Relaxed surfaces of Zr3As4Si2 (Pmmn)

Miller indices refer to the conventional cell with roughly a = 3.6 Å, b = 11.0 Å, c = 8.3 Å. A slab's termination, or an adsorbate's site, needn't be the most stable one. Unless it was free, the lattice is the bulk crystal's, which may come from another functional.

A (001) slab (16 As, 8 Si and 12 Zr atoms), relaxed in RPBE:
36
Lattice="3.6742 0 0 0 11.049 0 0 0 29.8319" pbc="T T F"
As 0.919 0.926 7.626
As 0.919 4.598 7.626
As 0.919 8.287 7.606
Zr 2.756 6.446 8.54
Zr 2.756 10.127 8.54
Zr 2.756 2.762 8.557
Si 0.919 6.373 10.745
Si 0.919 10.201 10.745
Si 2.756 0.837 10.756
As 0.919 2.762 10.766
Si 2.756 4.688 10.756
As 2.756 8.287 10.759
Zr 0.919 0.918 12.932
Zr 0.919 4.607 12.932
Zr 0.919 8.287 12.925
As 2.756 2.762 13.985
As 2.756 6.446 13.96
As 2.756 10.128 13.96
As 0.919 8.287 15.847
As 0.919 0.921 15.872
As 0.919 4.603 15.872
Zr 2.756 2.762 16.907
Zr 2.756 6.442 16.9
Zr 2.756 10.131 16.9
Si 2.756 0.848 19.087
As 0.919 2.762 19.073
Si 2.756 4.676 19.087
Si 0.919 6.361 19.076
As 2.756 8.287 19.066
Si 0.919 10.212 19.076
Zr 0.919 0.922 21.292
Zr 0.919 4.603 21.292
Zr 0.919 8.287 21.274
As 2.756 2.762 22.226
As 2.756 6.451 22.206
As 2.756 10.123 22.206

A (001) slab with H added as an adsorbate (32 As, 1 H, 16 Si and 24 Zr atoms), relaxed in RPBE with the first 36 atoms held:
73
Lattice="7.3484 0 0 0 11.049 0 0 0 29.8319" pbc="T T F"
As 0.919 0.926 6.376
As 4.593 0.926 6.376
As 0.919 4.598 6.376
As 4.593 4.598 6.376
As 0.919 8.287 6.356
As 4.593 8.287 6.356
Zr 2.756 2.762 7.307
Zr 6.43 2.762 7.307
Zr 2.756 6.446 7.29
Zr 6.43 6.446 7.29
Zr 2.756 10.127 7.29
Zr 6.43 10.127 7.29
Si 2.756 0.837 9.506
Si 6.43 0.837 9.506
As 0.919 2.762 9.516
As 4.593 2.762 9.516
Si 2.756 4.688 9.506
Si 6.43 4.688 9.506
Si 0.919 6.373 9.495
Si 4.593 6.373 9.495
As 2.756 8.287 9.509
As 6.43 8.287 9.509
Si 0.919 10.201 9.495
Si 4.593 10.201 9.495
Zr 0.919 0.918 11.682
Zr 4.593 0.918 11.682
Zr 0.919 4.607 11.682
Zr 4.593 4.607 11.682
Zr 0.919 8.287 11.675
Zr 4.593 8.287 11.675
As 2.756 2.762 12.735
As 6.43 2.762 12.735
As 2.756 6.446 12.71
As 6.43 6.446 12.71
As 2.756 10.128 12.71
As 6.43 10.128 12.71
As 0.919 0.923 14.624
As 4.592 0.923 14.624
As 0.917 4.603 14.617
As 4.594 4.603 14.617
As 0.917 8.288 14.599
As 4.594 8.288 14.599
Zr 2.756 6.443 15.64
Zr 6.43 6.442 15.649
Zr 2.756 10.128 15.649
Zr 6.43 10.135 15.647
Zr 2.756 2.766 15.657
Zr 6.43 2.764 15.655
Si 2.756 0.847 17.839
Si 6.43 0.845 17.842
As 0.919 2.765 17.823
As 4.592 2.765 17.823
Si 2.756 4.684 17.832
Si 6.43 4.675 17.83
Si 0.92 6.36 17.827
Si 4.591 6.36 17.827
As 2.756 8.277 17.823
As 6.43 8.294 17.813
Si 0.919 10.213 17.826
Si 4.592 10.213 17.826
Zr 0.922 0.923 20.04
Zr 4.59 0.923 20.04
Zr 0.897 4.582 20.035
Zr 4.614 4.582 20.035
Zr 0.896 8.311 20.019
Zr 4.615 8.311 20.019
As 6.43 6.453 20.942
As 2.756 2.781 20.975
As 6.43 2.755 21.009
As 2.756 10.113 20.966
As 6.43 10.135 20.952
As 2.756 6.445 21.054
H 2.756 6.461 22.58
